Relaxed structures: Fm-3m HfN(100) on Fm-3m TiN(100)

4 cells of HfN(100) on 5 of TiN(100), with [01-1] along [01-3]; the film is strained by +4.8% and +4.8% in the plane and −1.5% along its normal. The learned potential PET-MAD placed the film on the substrate, for up to three pairs of terminations. DFT then relaxed up to 6 Å on each side of the interface, with the rest of the substrate held and the rest of the film rigid, and the same atoms of each slab alone.

The interface (24 Hf, 54 N and 30 Ti atoms), relaxed in r2SCAN+rVV10:
108
Lattice="2.9929 5.9858 0 -5.9858 2.9929 0 0 0 38.4" pbc="T T F"
N -5.984 2.993 7.037
N -2.991 2.993 7.037
N 0.001 2.993 7.037
N -2.991 5.985 7.037
N 0.001 5.985 7.037
Ti -1.496 1.494 7.219
Ti -4.489 4.487 7.219
Ti -1.496 4.487 7.219
Ti 1.497 4.487 7.219
Ti -1.496 7.48 7.219
N -1.497 1.495 9.2
Ti -2.995 2.991 9.22
Ti -0.002 2.991 9.22
N -4.49 4.488 9.2
N -1.497 4.488 9.2
N 1.496 4.488 9.2
Ti -2.995 5.984 9.22
Ti -0.002 5.984 9.22
Ti 2.991 5.984 9.22
N -1.497 7.481 9.2
Ti -1.499 1.496 11.3
N -2.993 2.992 11.33
N 0 2.992 11.33
Ti -4.492 4.489 11.3
Ti -1.499 4.489 11.3
Ti 1.494 4.489 11.3
N -2.993 5.984 11.33
N 0 5.985 11.33
N 2.992 5.984 11.33
Ti -1.499 7.482 11.3
N -1.498 1.496 13.38
Ti -2.999 2.995 13.448
Ti 0.002 2.997 13.448
N -4.49 4.49 13.419
N -1.5 4.49 13.419
N 1.496 4.488 13.419
Ti -0.004 5.98 13.448
N -1.499 7.48 13.419
Ti -2.99 8.975 13.448
Ti -2.995 5.985 13.456
Ti -1.498 1.496 15.473
N -5.977 2.996 15.52
N -3.005 2.99 15.52
N -0.005 3.003 15.52
Ti -4.478 4.528 15.55
Ti -1.537 4.503 15.55
Ti 1.534 4.477 15.549
N 0.002 5.975 15.52
Ti -1.511 7.443 15.55
N -2.995 5.986 15.605
Ti 0.035 0.079 17.497
N -1.498 1.497 17.517
Ti -3.03 2.915 17.497
Ti -0.08 3.029 17.497
Ti 0.078 5.951 17.498
N -1.556 4.427 17.79
N -4.554 4.548 17.79
N 1.554 4.553 17.791
Ti -2.995 5.986 17.777
N -1.435 7.424 17.79
Hf 0.825 2.016 20.138
Hf -2.017 3.817 20.137
Hf 2.012 5.161 20.136
N -2.995 5.986 20.088
Hf -0.831 6.963 20.135
N -4.493 2.993 20.243
N -0.001 4.485 20.243
N -1.498 1.497 20.278
N 0.734 2.224 22.334
N -2.228 3.729 22.334
N 2.222 5.249 22.333
N -0.739 6.753 22.333
Hf -1.501 1.495 22.387
Hf -4.492 2.991 22.411
Hf -0.003 4.49 22.411
Hf -2.994 5.986 22.375
N -1.499 1.496 24.63
Hf 0.811 2.243 24.587
N -4.492 2.993 24.632
Hf -2.246 3.806 24.587
N -0.003 4.488 24.632
Hf 2.241 5.171 24.587
N -2.996 5.984 24.609
Hf -0.818 6.734 24.587
Hf -1.499 1.496 26.813
N 0.746 2.244 26.813
Hf -4.492 2.992 26.813
N -2.247 3.741 26.813
Hf -0.002 4.489 26.813
N 2.242 5.237 26.813
Hf -2.995 5.985 26.813
N -0.751 6.734 26.813
Hf 0.745 2.243 29.035
Hf -2.248 3.74 29.035
Hf 2.241 5.236 29.035
Hf -0.752 6.733 29.035
N -1.498 1.494 29.063
N -4.49 2.99 29.063
N -0.001 4.487 29.063
N -2.994 5.983 29.063
Hf -1.498 1.494 31.154
Hf -4.491 2.99 31.154
Hf -0.001 4.487 31.154
Hf -2.994 5.983 31.154
N 0.748 2.242 31.317
N -2.245 3.738 31.317
N 2.244 5.235 31.317
N -0.748 6.731 31.317

The strained slab of Fm-3m HfN(100) alone (24 Hf and 24 N atoms), relaxed in r2SCAN+rVV10:
48
Lattice="2.9929 5.9858 0 -5.9858 2.9929 0 0 0 25.6" pbc="T T F"
N -1.498 1.501 7.213
N -4.49 2.997 7.213
N -0.001 4.493 7.213
N -2.994 5.99 7.213
Hf 0.747 2.249 7.373
Hf -2.246 3.745 7.373
Hf 2.244 5.242 7.373
Hf -0.749 6.738 7.373
N 0.747 2.249 9.445
N -2.246 3.746 9.445
N 2.244 5.242 9.445
N -0.749 6.739 9.445
Hf -1.498 1.5 9.508
Hf -4.491 2.997 9.508
Hf 0 4.495 9.508
Hf -2.994 5.991 9.508
N -1.497 1.502 11.736
Hf 0.748 2.249 11.668
N -4.49 2.998 11.736
Hf -2.245 3.746 11.668
N -0.001 4.494 11.736
Hf 2.244 5.242 11.668
N -2.994 5.99 11.736
Hf -0.749 6.74 11.668
Hf -1.497 1.502 13.909
N 0.748 2.25 13.909
Hf -4.49 2.998 13.909
N -2.245 3.746 13.909
Hf -0.001 4.494 13.909
N 2.244 5.243 13.909
Hf -2.993 5.991 13.909
N -0.749 6.739 13.909
Hf 0.747 2.249 16.131
Hf -2.246 3.745 16.131
Hf 2.243 5.242 16.131
Hf -0.75 6.738 16.131
N -1.496 1.499 16.159
N -4.489 2.996 16.159
N 0.001 4.492 16.159
N -2.992 5.989 16.159
Hf -1.496 1.499 18.25
Hf -4.489 2.996 18.25
Hf 0.001 4.492 18.25
Hf -2.992 5.989 18.25
N 0.75 2.248 18.413
N -2.243 3.744 18.413
N 2.246 5.24 18.413
N -0.747 6.737 18.413
